Relaxed structures from a DFT study of ring-C5 adsorbed on Ir(211)

They can include metastable forms and reference structures, such as a clean host or a free molecule. Learned potentials proposed many of the starting structures, and made any amorphous part.

A slab (C5Ir72), relaxed in rev-vdW-DF2 with the first 36 atoms held:
77
Lattice="10.5678 0 0 -2.1136 10.3543 0 0 0 22.5" pbc="T T F"
Ir 9.511 0.863 6
Ir 7.397 2.589 6
Ir 5.284 4.314 6
Ir 3.17 6.04 6
Ir 1.057 7.766 6
Ir -1.057 9.492 6
Ir 3.523 0 6.788
Ir 1.409 1.726 6.788
Ir -0.705 3.451 6.788
Ir 7.75 5.177 6.788
Ir 5.636 6.903 6.788
Ir 3.523 8.629 6.788
Ir 5.988 0.863 7.575
Ir 3.875 2.589 7.575
Ir 1.761 4.314 7.575
Ir -0.352 6.04 7.575
Ir 8.102 7.766 7.575
Ir 5.988 9.492 7.575
Ir 0 0 8.363
Ir 8.454 1.726 8.363
Ir 6.341 3.451 8.363
Ir 4.227 5.177 8.363
Ir 2.114 6.903 8.363
Ir 0 8.629 8.363
Ir 2.466 0.863 9.151
Ir 0.352 2.589 9.151
Ir 8.806 4.314 9.151
Ir 6.693 6.04 9.151
Ir 4.579 7.766 9.151
Ir 2.466 9.492 9.151
Ir 7.045 0 9.938
Ir 4.932 1.726 9.938
Ir 2.818 3.451 9.938
Ir 0.705 5.177 9.938
Ir -1.409 6.903 9.938
Ir 7.045 8.629 9.938
Ir 9.499 0.845 10.693
Ir 7.383 2.573 10.693
Ir 5.263 4.3 10.697
Ir 3.16 6.031 10.709
Ir 1.051 7.753 10.709
Ir -1.066 9.469 10.697
Ir 1.385 1.71 11.479
Ir 9.852 3.437 11.471
Ir 7.74 5.151 11.479
Ir 5.617 6.876 11.459
Ir 3.509 8.612 11.454
Ir 1.387 10.33 11.459
Ir 5.981 0.876 12.265
Ir 3.888 2.58 12.271
Ir 1.758 4.315 12.268
Ir -0.35 6.037 12.268
Ir 8.091 7.776 12.271
Ir 6.003 9.486 12.265
Ir 6.293 3.507 13.029
Ir -2.049 10.318 13.029
Ir 8.471 1.746 13.065
Ir 2.115 6.905 13.144
Ir 4.209 5.162 13.15
Ir -0.011 8.608 13.15
Ir 2.499 0.847 13.79
Ir 6.672 6.069 13.79
Ir 4.593 7.689 13.764
Ir 2.389 9.489 13.764
Ir 0.388 2.507 13.938
Ir 8.72 4.333 13.938
Ir 2.795 3.373 14.517
Ir 0.638 5.096 14.511
Ir 9.087 6.864 14.517
Ir 4.73 10.107 14.52
Ir 5.109 1.831 14.642
Ir 7.113 8.823 14.642
C 9.384 1.691 15.015
C 8.234 2.63 15.015
C 8.922 0.35 15.522
C 7.012 1.909 15.522
C 7.589 0.666 16.042

A slab (C5Ir72), relaxed in rev-vdW-DF2 with the first 36 atoms held:
77
Lattice="10.5678 0 0 -2.1136 10.3543 0 0 0 22.5" pbc="T T F"
Ir 9.511 0.863 6
Ir 7.397 2.589 6
Ir 5.284 4.314 6
Ir 3.17 6.04 6
Ir 1.057 7.766 6
Ir -1.057 9.492 6
Ir 3.523 0 6.788
Ir 1.409 1.726 6.788
Ir -0.705 3.451 6.788
Ir 7.75 5.177 6.788
Ir 5.636 6.903 6.788
Ir 3.523 8.629 6.788
Ir 5.988 0.863 7.575
Ir 3.875 2.589 7.575
Ir 1.761 4.314 7.575
Ir -0.352 6.04 7.575
Ir 8.102 7.766 7.575
Ir 5.988 9.492 7.575
Ir 0 0 8.363
Ir 8.454 1.726 8.363
Ir 6.341 3.451 8.363
Ir 4.227 5.177 8.363
Ir 2.114 6.903 8.363
Ir 0 8.629 8.363
Ir 2.466 0.863 9.151
Ir 0.352 2.589 9.151
Ir 8.806 4.314 9.151
Ir 6.693 6.04 9.151
Ir 4.579 7.766 9.151
Ir 2.466 9.492 9.151
Ir 7.045 0 9.938
Ir 4.932 1.726 9.938
Ir 2.818 3.451 9.938
Ir 0.705 5.177 9.938
Ir -1.409 6.903 9.938
Ir 7.045 8.629 9.938
Ir 9.511 0.863 10.706
Ir 7.387 2.578 10.716
Ir 5.277 4.29 10.709
Ir 3.15 6.015 10.689
Ir 1.034 7.755 10.709
Ir -1.065 9.479 10.716
Ir 1.391 1.699 11.473
Ir 9.84 3.429 11.473
Ir 7.722 5.163 11.504
Ir 5.627 6.869 11.456
Ir 3.492 8.613 11.456
Ir 1.401 10.325 11.504
Ir 1.751 4.301 12.242
Ir 6.009 9.516 12.223
Ir 5.984 0.854 12.264
Ir 3.875 2.567 12.262
Ir -0.374 6.036 12.262
Ir 8.095 7.76 12.264
Ir 0.01 0.015 13.143
Ir 8.467 1.738 13.142
Ir 6.33 3.421 13.118
Ir 4.223 5.175 13.068
Ir 2.112 6.899 13.068
Ir -0.027 8.612 13.118
Ir 4.687 7.897 13.723
Ir 2.467 0.818 13.806
Ir 0.361 2.599 13.809
Ir 8.762 4.307 13.806
Ir 6.582 5.982 14.068
Ir 2.431 9.372 14.068
Ir 7.04 0.02 14.513
Ir 4.87 1.631 14.514
Ir 2.82 3.413 14.533
Ir 0.666 5.17 14.532
Ir 9.078 6.824 14.514
Ir 7.066 8.628 14.513
C 3.533 5.284 15.086
C 2.357 6.243 15.086
C 4.787 6.063 15.315
C 2.869 7.628 15.314
C 4.277 7.396 15.589
